Relaxed structures: P-4m2 Si3Ge(112) [diamond structure (110)] on R-3m KLaTe2(11-20)

3 cells of Si3Ge(112) on 2 of KLaTe2(11-20), with [20-1] along [2-201]; the film is strained by +4.3% and −1.0% in the plane and −0.4% along its normal. The learned potential PET-MAD placed the film on the substrate, for up to three pairs of terminations. DFT then relaxed up to 6 Å on each side of the interface, with the rest of the substrate held and the rest of the film rigid, and the same atoms of each slab alone.

The interface (Ge36H12K16La16Si108Te32), relaxed in r2SCAN+rVV10:
220
Lattice="-5.4176 8.0869 0 -10.8351 -8.0869 0 0 0 56" pbc="T T F"
Te -12.014 -5.763 7.422
Te -6.943 -2.317 7.43
K -12.191 0.003 7.428
K -4.065 0.003 7.428
Te -9.305 2.324 7.422
Te -4.234 5.77 7.43
La -9.48 -4.039 7.79
La -6.771 4.048 7.79
La -13.54 -4.044 9.645
La -10.831 4.043 9.645
Te -8.088 -5.882 9.825
Te -10.877 -2.199 9.827
K -8.13 0.001 9.776
K -0.003 0.001 9.776
Te -5.379 2.205 9.825
Te -8.168 5.888 9.827
Te -12.189 -5.823 12.155
La -9.481 -4.043 12.155
Te -6.772 -2.264 12.155
K -12.19 0 12.155
K -4.063 0 12.155
Te -9.481 2.264 12.155
La -6.772 4.043 12.155
Te -4.063 5.823 12.155
Te -8.126 -5.823 14.501
La -5.418 -4.043 14.501
Te -10.835 -2.264 14.501
K -8.126 0 14.501
K 0 0 14.501
Te -5.418 2.264 14.501
La -2.709 4.043 14.501
Te -8.126 5.823 14.501
Te -12.189 -5.823 16.847
La -9.481 -4.043 16.847
Te -6.772 -2.264 16.847
K -12.19 0 16.847
K -4.063 0 16.847
Te -9.481 2.264 16.847
La -6.772 4.043 16.847
Te -4.063 5.823 16.847
Te -8.126 -5.823 19.193
La -5.418 -4.043 19.193
Te -10.835 -2.264 19.193
K -8.126 0 19.193
K 0 0 19.193
Te -5.418 2.264 19.193
La -2.709 4.043 19.193
Te -8.126 5.823 19.193
K -12.205 -0.002 21.217
Te -12.056 -5.915 21.361
Te -6.903 -2.182 21.386
La -6.776 4.032 21.484
Te -9.607 2.452 21.659
Te -3.963 5.618 21.653
La -9.493 -4.038 21.766
K -4.063 -0.014 21.77
K -8.132 -0.005 23.61
K -0.05 -0.02 23.574
Te -11.254 -1.875 23.735
Te -13.155 1.805 23.801
La -5.688 -3.575 23.94
Te -5.651 2.378 23.945
La -2.451 3.52 23.93
Te -7.892 5.655 23.959
Ge -4.961 -0.963 25.847
Si -10.393 -4.906 25.864
Si -8.577 -3.226 25.851
Si -3.275 0.978 25.868
Si -14.371 1.329 26.019
Ge -10.06 -1.325 26.068
Si -4.639 2.928 26.247
Si -10.103 2.977 26.213
Si -8.933 5.144 26.249
Si -3.429 5.089 26.168
Ge -15.286 -0.911 26.491
Si -9.161 0.925 26.538
Si -11.531 -5.039 27.941
Ge -12.882 0.995 27.945
Si -7.491 -3.048 27.962
Si -11.567 -1.073 27.978
Si -6.074 -1.102 27.985
Ge -7.375 0.92 28.046
Ge -2.093 1.04 27.963
Si -6.17 3.04 28.002
Si -11.581 3.065 28.031
Si -7.422 5.07 28.025
Si -12.873 -3.071 28.064
Si -6.181 7.125 28.085
Ge -10.186 -5.058 29.924
Si -8.835 -3.036 29.902
Si -10.178 -1.036 29.918
Si -4.76 -1.023 29.934
Si -14.258 0.992 29.939
Si -3.417 0.971 29.949
Ge -10.168 3.013 29.949
Ge -4.751 3.007 29.944
Si -8.847 5.07 29.921
Si -3.44 5.062 29.938
Si -15.56 -1.012 29.964
Si -8.872 0.969 29.967
Si -11.56 -5.087 31.891
Ge -12.88 -3.046 31.873
Ge -7.462 -3.046 31.873
Si -11.556 -1.006 31.853
Si -6.139 -1.006 31.853
Si -12.882 0.995 31.87
Si -7.465 0.995 31.87
Si -2.047 0.995 31.87
Si -11.56 3 31.891
Si -6.143 3 31.891
Ge -7.462 5.041 31.873
Si -6.139 7.081 31.853
Si -10.174 -5.079 33.801
Si -8.852 -3.075 33.822
Ge -10.171 -1.033 33.804
Ge -4.753 -1.033 33.804
Si -14.265 1.006 33.783
Si -8.848 1.006 33.783
Si -3.43 1.006 33.783
Si -10.174 3.007 33.801
Si -4.756 3.007 33.801
Si -8.852 5.012 33.822
Si -3.434 5.012 33.822
Ge -4.753 7.053 33.804
Si -11.556 -5.068 35.714
Si -12.882 -3.067 35.732
Si -7.465 -3.067 35.732
Ge -12.88 0.979 35.735
Ge -7.462 0.979 35.735
Ge -2.045 0.979 35.735
Si -11.556 3.018 35.714
Si -6.139 3.018 35.714
Si -7.465 5.02 35.732
Si -11.56 -1.063 35.753
Si -6.143 -1.063 35.753
Si -6.143 7.024 35.753
Si -8.848 -3.056 37.645
Si -8.848 5.031 37.645
Si -3.43 5.031 37.645
Ge -10.171 -5.096 37.665
Si -10.174 -1.055 37.662
Si -4.756 -1.055 37.662
Si -14.269 0.95 37.683
Si -8.852 0.95 37.683
Si -3.434 0.95 37.683
Ge -10.171 2.991 37.665
Ge -4.753 2.991 37.665
Si -4.756 7.032 37.662
Si -11.56 -5.125 39.614
Ge -12.88 -3.084 39.596
Ge -7.462 -3.084 39.596
Si -11.556 -1.044 39.575
Si -6.139 -1.044 39.575
Si -12.882 0.957 39.593
Si -7.465 0.957 39.593
Si -2.047 0.957 39.593
Si -11.56 2.962 39.614
Si -6.143 2.962 39.614
Ge -7.462 5.003 39.596
Si -6.139 7.043 39.575
Si -10.174 -5.117 41.524
Si -8.852 -3.113 41.545
Ge -10.171 -1.071 41.527
Ge -4.753 -1.071 41.527
Si -14.265 0.968 41.506
Si -8.848 0.968 41.506
Si -3.43 0.968 41.506
Si -10.173 2.97 41.524
Si -4.756 2.97 41.524
Si -8.852 4.974 41.545
Si -3.434 4.974 41.545
Ge -4.753 7.016 41.527
Si -11.555 -5.084 43.431
Si -12.881 -3.091 43.448
Si -7.464 -3.091 43.448
Si -11.555 3.003 43.431
Si -6.137 3.003 43.431
Si -7.464 4.996 43.448
Si -11.565 -1.089 43.473
Si -6.147 -1.089 43.473
Ge -12.878 0.959 43.456
Ge -7.461 0.959 43.456
Ge -2.043 0.959 43.456
Si -6.147 6.998 43.473
Ge -10.171 -5.101 45.386
Si -8.843 -3.061 45.36
Si -10.167 -1.068 45.368
Si -4.75 -1.068 45.368
Si -14.281 0.936 45.397
Si -8.863 0.936 45.397
Si -3.446 0.936 45.397
Ge -10.171 2.986 45.386
Ge -4.754 2.986 45.386
Si -8.843 5.026 45.36
Si -3.425 5.026 45.36
Si -4.75 7.019 45.368
Si -11.598 -5.121 47.299
Ge -12.858 -3.065 47.287
Ge -7.441 -3.065 47.287
Si -11.548 -1.036 47.268
Si -6.13 -1.036 47.268
Si -12.864 0.949 47.27
Si -7.447 0.949 47.27
Si -2.029 0.949 47.27
Si -11.598 2.966 47.299
Si -6.181 2.966 47.299
Ge -7.441 5.022 47.287
Si -6.13 7.05 47.268
H -10.727 -5.123 48.513
H -13.756 -3.045 48.536
H -8.338 -3.045 48.536
H -10.688 -1.032 48.492
H -5.271 -1.032 48.492
H -13.711 0.925 48.503
H -8.293 0.925 48.503
H -2.876 0.925 48.503
H -10.727 2.964 48.513
H -5.309 2.964 48.513
H -8.338 5.042 48.536
H -5.271 7.055 48.492

The strained slab of P-4m2 Si3Ge(112) [diamond structure (110)] alone (Ge36H12Si108), relaxed in r2SCAN+rVV10:
156
Lattice="-5.4176 8.0869 0 -10.8351 -8.0869 0 0 0 36" pbc="T T F"
Ge -10.415 -1.076 6.671
Ge -4.997 -1.077 6.67
Ge -4.997 7.01 6.671
Si -10.23 -5.083 6.943
Si -10.231 3.004 6.943
Si -4.812 3.003 6.944
Si -9.217 -3.034 7.51
Si -14.674 0.922 7.47
Si -9.258 0.923 7.471
Si -3.839 0.921 7.471
Si -9.217 5.052 7.511
Si -3.799 5.051 7.511
Si -11.586 -5.072 8.848
Si -11.587 3.016 8.848
Si -6.168 3.015 8.849
Si -12.821 -3.044 8.935
Si -7.404 -3.043 8.934
Si -11.483 -1.079 8.887
Si -6.065 -1.079 8.886
Ge -12.83 0.936 8.911
Ge -7.413 0.936 8.912
Ge -1.994 0.935 8.912
Si -7.403 5.043 8.934
Si -6.064 7.007 8.887
Ge -10.207 -5.099 10.821
Si -8.868 -3.056 10.819
Si -10.177 -1.051 10.841
Si -4.76 -1.052 10.841
Ge -10.207 2.988 10.821
Ge -4.788 2.987 10.822
Si -8.868 5.031 10.819
Si -3.451 5.031 10.819
Si -4.758 7.037 10.841
Si -3.448 0.949 10.861
Si -14.283 0.951 10.861
Si -8.866 0.951 10.861
Si -11.569 -5.116 12.792
Ge -12.889 -3.074 12.775
Ge -7.471 -3.074 12.775
Si -11.565 -1.034 12.754
Si -6.148 -1.034 12.754
Si -12.891 0.967 12.771
Si -7.473 0.967 12.771
Si -2.056 0.967 12.771
Si -11.569 2.971 12.792
Si -6.152 2.971 12.792
Ge -7.471 5.013 12.775
Si -6.148 7.052 12.754
Si -10.182 -5.108 14.702
Si -8.861 -3.103 14.723
Ge -10.18 -1.062 14.705
Ge -4.762 -1.062 14.705
Si -14.274 0.978 14.685
Si -8.856 0.978 14.685
Si -3.439 0.978 14.685
Si -10.182 2.979 14.702
Si -4.765 2.979 14.702
Si -8.861 4.984 14.723
Si -3.443 4.984 14.723
Ge -4.762 7.025 14.705
Si -11.565 -5.097 16.615
Si -12.891 -3.096 16.633
Si -7.473 -3.096 16.633
Ge -12.889 0.95 16.636
Ge -7.471 0.95 16.636
Ge -2.053 0.95 16.636
Si -11.565 2.99 16.615
Si -6.148 2.99 16.615
Si -7.473 4.991 16.633
Si -11.569 -1.091 16.654
Si -6.152 -1.091 16.654
Si -6.152 6.996 16.654
Si -8.856 -3.085 18.546
Si -8.856 5.002 18.546
Si -3.439 5.002 18.546
Ge -10.18 -5.124 18.567
Si -10.182 -1.083 18.563
Si -4.765 -1.083 18.563
Si -14.278 0.921 18.584
Si -8.861 0.921 18.584
Si -3.443 0.921 18.584
Ge -10.18 2.963 18.567
Ge -4.762 2.963 18.567
Si -4.765 7.004 18.563
Si -11.569 -5.153 20.515
Ge -12.889 -3.112 20.497
Ge -7.471 -3.112 20.497
Si -11.565 -1.072 20.477
Si -6.148 -1.072 20.477
Si -12.891 0.929 20.494
Si -7.473 0.929 20.494
Si -2.056 0.929 20.494
Si -11.569 2.934 20.515
Si -6.152 2.934 20.515
Ge -7.471 4.975 20.497
Si -6.148 7.015 20.477
Si -10.182 -5.146 22.425
Si -8.861 -3.141 22.446
Ge -10.18 -1.1 22.428
Ge -4.762 -1.1 22.428
Si -14.274 0.94 22.407
Si -8.856 0.94 22.407
Si -3.439 0.94 22.407
Si -10.182 2.941 22.425
Si -4.765 2.941 22.425
Si -8.861 4.946 22.446
Si -3.443 4.946 22.446
Ge -4.762 6.987 22.428
Si -11.563 -5.113 24.332
Si -12.89 -3.119 24.349
Si -7.473 -3.119 24.349
Si -11.563 2.974 24.332
Si -6.146 2.974 24.332
Si -7.473 4.968 24.349
Si -11.573 -1.118 24.374
Si -6.156 -1.118 24.374
Ge -12.887 0.931 24.357
Ge -7.47 0.931 24.357
Ge -2.052 0.931 24.357
Si -6.156 6.969 24.374
Ge -10.18 -5.129 26.288
Si -8.851 -3.089 26.261
Si -10.176 -1.096 26.269
Si -4.759 -1.096 26.269
Si -14.29 0.907 26.298
Si -8.872 0.907 26.298
Si -3.455 0.907 26.298
Ge -10.18 2.957 26.288
Ge -4.763 2.957 26.288
Si -8.851 4.997 26.261
Si -3.434 4.997 26.261
Si -4.759 6.991 26.269
Si -11.607 -5.15 28.2
Ge -12.867 -3.094 28.188
Ge -7.45 -3.094 28.188
Si -11.557 -1.065 28.17
Si -6.139 -1.065 28.17
Si -12.873 0.92 28.171
Si -7.455 0.92 28.171
Si -2.038 0.92 28.171
Si -11.607 2.937 28.2
Si -6.189 2.937 28.2
Ge -7.45 4.993 28.188
Si -6.139 7.022 28.17
H -10.736 -5.152 29.414
H -13.765 -3.074 29.438
H -8.347 -3.074 29.438
H -10.697 -1.06 29.393
H -5.279 -1.06 29.393
H -13.72 0.897 29.404
H -8.302 0.897 29.404
H -2.885 0.897 29.404
H -10.736 2.935 29.414
H -5.318 2.935 29.414
H -8.347 5.013 29.438
H -5.279 7.027 29.393
